Relaxed surfaces of Ca3Al3N5 (P-1)

Miller indices refer to the conventional cell with roughly a = 5.6 Å, b = 6.9 Å, c = 8.3 Å, alpha = 108.3°, beta = 104.5°, gamma = 95.8°. A slab's termination, or an adsorbate's site, needn't be the most stable one. Unless it was free, the lattice is the bulk crystal's, which may come from another functional.

A (100) slab (18 Al, 18 Ca and 30 N atoms), relaxed in r2SCAN+rVV10 with the first 28 atoms held:
66
Lattice="6.8963 0 0 -2.5894 7.8487 0 0 0 29.801" pbc="T T F"
Ca 1.036 7.352 11.345
Ca 3.373 4.859 11.37
N 0.917 3.321 11.641
N 2.251 1.142 12.835
Ca -0.457 4.959 13.131
Ca 4.102 7.453 13.106
Al 0.959 2.439 13.337
N 1.418 6.599 13.543
N 4.007 4.901 13.636
Ca 4.052 2.538 13.887
N 6.24 1.789 14.032
Al 0.18 7.795 14.226
Al 2.306 5.227 14.398
N 1.289 3.689 14.72
N -1.28 6.929 15.081
Al 4.599 5.391 15.403
Al -0.171 2.823 15.575
N 3.255 0.981 15.769
Ca 5.442 0.231 15.914
N 2.898 5.717 16.165
N 5.487 4.019 16.258
Al 1.639 0.33 16.464
Ca 2.803 3.166 16.695
Ca 0.466 5.659 16.67
N 0.347 1.627 16.966
N -0.908 7.297 18.16
Ca 3.532 5.759 18.431
Ca -1.027 3.266 18.456
N 2.744 2.767 7.509
Ca 0.12 1.167 7.756
Ca 0.168 6.812 8.046
Al 1.534 3.81 8.231
Ca 4.555 4.214 8.266
N 4.657 6.599 8.318
N 4.645 0.458 8.376
N -0.169 3.401 8.757
Al 3.343 1.663 8.861
Al 2.928 6.855 9.042
N 1.787 5.354 9.237
N 1.881 0.748 9.75
Al -1.727 7.073 10.112
Al 0.32 4.502 10.27
N 3.796 2.7 10.444
Ca 5.934 1.876 10.562
N 3.464 7.307 10.852
N -0.779 5.765 10.979
Al 2.201 2.015 11.13
Al 0.397 0.754 18.671
N 0.787 4.853 18.822
N 3.441 3.311 18.949
Ca 3.56 0.893 19.239
N 5.699 0.069 19.357
Al -0.312 6.116 19.531
Al 1.736 3.545 19.689
N 0.717 2.021 20.051
N 5.118 5.264 20.564
Al 3.977 3.763 20.759
Al 6.152 1.106 20.94
N 0.178 7.217 21.044
N 4.85 2.312 21.425
N 2.248 4.019 21.483
Ca 2.35 6.404 21.535
Al -1.526 6.808 21.57
Ca -0.16 3.806 21.755
Ca 2.478 1.602 22.045
N 6.751 0.002 22.292
